Relaxed structures: Cu3Au(111) on N-ended Ta2N(−12−11) (ε-Fe2N structure)

The metal film is strained to fit the substrate, and the learned potential PET-MAD placed it. DFT then relaxed the substrate's upper half and the film's two nearest planes, with the rest of the film rigid.

The substrate's slab alone (24 N and 48 Ta atoms), relaxed in r2SCAN+rVV10:
72
Lattice="-5.7922 7.0747 0 -8.6411 -7.0747 0 0 0 27.0529" pbc="T T F"
N -8.851 -5.278 5.5
N -12.713 -0.562 5.501
N -5.496 -0.562 5.501
N -7.427 1.796 5.5
Ta -8.592 -3.21 5.649
Ta -10.634 -0.716 5.649
Ta -3.417 -0.716 5.649
Ta -7.167 3.865 5.649
Ta -12.475 1.602 5.676
Ta -5.259 1.602 5.676
Ta -5.735 -2.687 5.88
Ta -9.558 1.981 5.88
Ta -2.342 1.981 5.88
Ta -4.311 4.387 5.88
Ta -7.58 -0.298 5.95
Ta -0.363 -0.298 5.95
N -9.099 -1.541 6.813
N -1.882 -1.541 6.813
Ta -8.698 -5.167 7.843
Ta -10.605 -2.775 7.81
Ta -3.389 -2.775 7.81
Ta -12.574 -0.433 7.844
Ta -5.357 -0.433 7.844
Ta -7.274 1.908 7.843
N -5.528 -2.589 7.971
N -9.42 2.165 7.97
N -2.204 2.165 7.97
N -4.104 4.486 7.971
Ta -7.668 -2.338 8.197
Ta -9.597 0.018 8.198
Ta -2.381 0.018 8.198
Ta -11.54 2.368 8.208
Ta -4.323 2.368 8.208
Ta -6.243 4.736 8.197
N -7.217 -5.908 9.18
N -5.792 1.166 9.18
Ta -5.346 -2.418 10.13
Ta -9.217 2.31 10.13
Ta -2 2.31 10.13
Ta -3.922 4.657 10.13
Ta -7.249 -0.027 10.2
Ta -0.033 -0.027 10.2
N -7.47 -2.146 10.374
N -9.37 0.175 10.374
N -2.153 0.175 10.374
N -6.046 4.929 10.374
Ta -7.627 -4.297 10.512
Ta -9.603 -1.954 10.54
Ta -2.386 -1.954 10.54
Ta -11.509 0.445 10.512
Ta -4.293 0.445 10.512
Ta -6.203 2.778 10.512
N -11.124 -3.199 11.489
N -3.907 -3.199 11.489
Ta -5.411 -4.43 12.395
Ta -3.986 2.645 12.395
Ta -7.275 -2.021 12.537
Ta -9.209 0.342 12.537
Ta -1.992 0.342 12.537
Ta -5.85 5.054 12.537
Ta -9.568 -4.039 12.614
Ta -11.64 -1.508 12.614
Ta -4.424 -1.508 12.614
Ta -8.143 3.036 12.614
Ta -7.734 -6.333 12.798
N -7.48 -4.163 12.835
N -11.35 0.563 12.835
N -4.133 0.563 12.835
Ta -6.31 0.742 12.798
N -6.056 2.912 12.835
N -7.737 -0.426 13.645
N -0.52 -0.426 13.645

The strained film alone (16 Au and 48 Cu atoms), relaxed in r2SCAN+rVV10:
64
Lattice="-5.7922 7.0747 0 -8.6411 -7.0747 0 0 0 27.0529" pbc="T T F"
Au -7.912 -3.846 15.774
Au -3.592 -0.309 15.774
Au -8.648 1.46 15.774
Au -4.328 4.997 15.774
Cu -10.487 -3.069 15.875
Cu -5.787 -2.035 15.884
Cu -8.17 -1.168 15.875
Cu -10.843 -0.266 15.884
Cu -6.166 0.469 15.875
Cu -13.226 0.601 15.875
Cu -1.466 1.502 15.884
Cu -11.223 2.237 15.875
Cu -3.849 2.369 15.875
Cu -6.522 3.271 15.884
Cu -8.906 4.138 15.875
Cu -6.902 5.774 15.875
Cu -6.916 -5.064 17.927
Cu -9.407 -4.195 17.918
Au -4.736 -3.32 17.9
Cu -7.277 -2.45 17.918
Au -9.792 -1.552 17.9
Cu -2.596 -1.526 17.927
Cu -12.333 -0.682 17.918
Cu -5.087 -0.658 17.918
Cu -7.652 0.242 17.927
Au -0.415 0.217 17.9
Cu -10.143 1.111 17.918
Cu -2.956 1.087 17.918
Au -5.472 1.986 17.9
Cu -8.013 2.856 17.918
Cu -3.332 3.78 17.927
Cu -5.823 4.648 17.918
Cu -8.424 -5.428 20.002
Cu -6.264 -3.659 20.002
Cu -8.792 -2.775 20.002
Cu -11.32 -1.891 20.002
Cu -4.103 -1.891 20.002
Au -6.631 -1.006 20.002
Cu -9.16 -0.122 20.002
Cu -1.943 -0.122 20.002
Au -11.688 0.763 20.002
Cu -4.471 0.763 20.002
Cu -6.999 1.647 20.002
Cu -9.528 2.531 20.002
Au -2.311 2.531 20.002
Cu -4.839 3.416 20.002
Au -7.367 4.3 20.002
Cu -5.207 6.069 20.002
Au -7.826 -3.954 22.148
Cu -10.355 -3.07 22.148
Cu -5.666 -2.185 22.148
Cu -8.194 -1.301 22.148
Cu -10.723 -0.417 22.148
Au -3.506 -0.417 22.148
Cu -13.251 0.468 22.148
Cu -6.034 0.468 22.148
Au -8.562 1.352 22.148
Cu -1.346 1.352 22.148
Cu -11.09 2.236 22.148
Cu -3.874 2.236 22.148
Cu -6.402 3.121 22.148
Cu -8.93 4.005 22.148
Au -4.242 4.889 22.148
Cu -6.77 5.774 22.148
